Relaxed surfaces of CuNi3O6 (Cmmm)

Miller indices refer to the conventional cell with roughly a = 7.2 Å, b = 9.3 Å, c = 2.9 Å. A slab's termination, or an adsorbate's site, needn't be the most stable one. Unless it was free, the lattice is the bulk crystal's, which may come from another functional.

A (100) slab (3 Cu, 9 Ni and 18 O atoms, net moment 1.7 μB), relaxed in r2SCAN with the first 10 atoms held:
30
Lattice="2.8391 0 0 0 9.3545 0 0 0 23.0858" pbc="T T F"
O 0 1.205 10.493
O 0 8.15 10.493
Ni 1.42 2.339 10.882
Ni 1.42 7.016 10.882
O 0 3.473 11.271
O 0 5.882 11.271
Cu 0 0 12.593
O 1.42 1.42 12.593
Ni 0 4.677 12.593
O 1.42 7.934 12.593
O 0 3.404 6.891
O 0 5.95 6.891
Ni 1.42 2.447 7.534
Ni 1.42 6.907 7.534
O 0 1.263 7.808
O 0 8.091 7.808
Ni 0 0 9.113
O 1.42 3.331 9.224
O 1.42 6.023 9.224
Cu 0 4.677 9.283
O 0 3.454 13.844
O 0 5.9 13.844
Ni 1.42 2.419 14.34
Ni 1.42 6.936 14.34
Ni 1.42 0 15.245
O 0 1.206 15.232
O 0 8.148 15.232
Cu 0 4.677 15.915
O 1.42 3.468 15.968
O 1.42 5.887 15.968

A (110) slab (2 Cu, 6 Ni and 12 O atoms, net moment 0.4 μB), relaxed in r2SCAN with the first 8 atoms held:
20
Lattice="2.8391 0 0 0 5.7957 0 0 0 23.7655" pbc="T T F"
Cu 0 0 10.187
Ni 1.42 2.898 10.187
O 1.42 1.146 11.026
O 0 3.583 11.171
O 0 5.527 12.594
Ni 1.42 0.877 12.95
Ni 0 3.775 12.95
O 0 2.022 13.305
O 0 3.75 6.982
O 0 0.351 7.152
Ni 0 2.076 7.438
Ni 1.42 4.925 7.361
O 0 2.156 9.176
O 1.42 4.757 9.328
O 0 4.041 14.708
O 1.42 0.584 15.027
Cu 0 1.696 15.713
Ni 1.42 4.564 15.771
O 1.42 2.736 16.367
O 0 5.068 16.818

A (120) slab (6 Cu, 18 Ni and 36 O atoms, net moment 0.9 μB), relaxed in r2SCAN with the first 25 atoms held:
60
Lattice="2.8391 0 0 0 16.581 0 0 0 27.8469" pbc="T T F"
O 0 4.597 11.371
O 1.42 15.78 11.881
Ni 1.42 5.558 12.088
Ni 1.42 13.849 12.088
O 1.42 11.918 12.295
O 0 6.519 12.804
O 0 2.414 12.863
Cu 0 0 13.053
Ni 0 8.29 13.053
O 0 14.167 13.244
O 0 10.062 13.302
O 1.42 4.663 13.812
Ni 1.42 2.732 14.019
Ni 1.42 11.023 14.019
O 1.42 0.801 14.226
O 0 11.984 14.735
O 0 7.879 14.794
Cu 0 5.465 14.984
Ni 0 13.755 14.984
O 0 3.051 15.175
O 0 15.526 15.233
O 1.42 10.128 15.742
Ni 1.42 8.197 15.95
Ni 1.42 16.487 15.95
O 1.42 6.266 16.157
O 0 3.371 6.973
Ni 1.42 3.479 8.102
O 1.42 5.424 8.249
O 0 8.399 8.997
O 0 3.241 9.265
Cu 0 6.049 9.254
O 0 15.042 9.835
Ni 1.42 8.57 10.155
O 1.42 10.444 10.158
Ni 1.42 16.395 10.2
O 1.42 6.641 10.348
O 0 1.021 10.383
O 0 13.909 10.647
Ni 0 2.803 11.042
Cu 0 11.084 11.215
O 0 8.708 11.33
O 0 0.87 16.722
O 0 13.322 16.73
Cu 0 10.914 16.836
Ni 0 2.601 16.855
O 0 8.508 17.19
O 0 4.16 17.63
O 1.42 15.455 17.719
Ni 1.42 5.354 17.903
Ni 1.42 13.594 17.889
O 1.42 11.644 18.145
O 0 6.237 18.71
Cu 0 16.188 18.752
Ni 0 7.972 18.881
O 0 13.655 19.116
O 1.42 0.354 19.614
Ni 0 11.829 19.595
O 0 8.137 20.644
Ni 1.42 9.297 20.735
O 0 10.482 20.812

A (130) slab (4 Cu, 12 Ni and 24 O atoms, net moment 2.3 μB), relaxed in r2SCAN with the first 16 atoms held:
40
Lattice="2.8391 0 0 0 11.2828 0 0 0 27.6535" pbc="T T F"
O 0 0.237 12.071
O 1.42 5.642 12.493
Ni 0 1.939 12.619
Ni 1.42 7.58 12.619
O 1.42 9.518 12.745
O 0 3.641 13.167
O 0 7.696 13.812
Ni 1.42 4.466 14.038
Cu 0 10.107 14.038
O 0 1.235 14.263
O 0 5.29 14.908
O 1.42 10.696 15.33
Ni 1.42 1.351 15.456
Ni 0 6.992 15.456
O 1.42 3.289 15.583
O 0 8.695 16.005
O 1.42 0.288 7.274
Cu 0 0.686 8.339
O 0 2.915 8.618
O 1.42 0.976 9.563
Ni 1.42 2.832 9.8
Ni 0 8.399 9.925
O 0 10.143 10.038
O 1.42 4.669 10.128
O 0 2.699 10.984
Ni 1.42 10.848 11.069
Cu 0 5.088 11.285
O 0 7.419 11.378
O 0 1.414 16.697
Cu 0 3.701 16.759
Ni 1.42 9.521 16.9
O 0 6.516 17.264
O 1.42 4.028 17.947
O 0 10.18 17.937
Ni 0 0.646 18.341
Ni 1.42 5.93 18.319
O 0 1.972 19.553
O 0 5.668 19.621
Ni 1.42 3.2 19.689
O 0 4.401 20.248
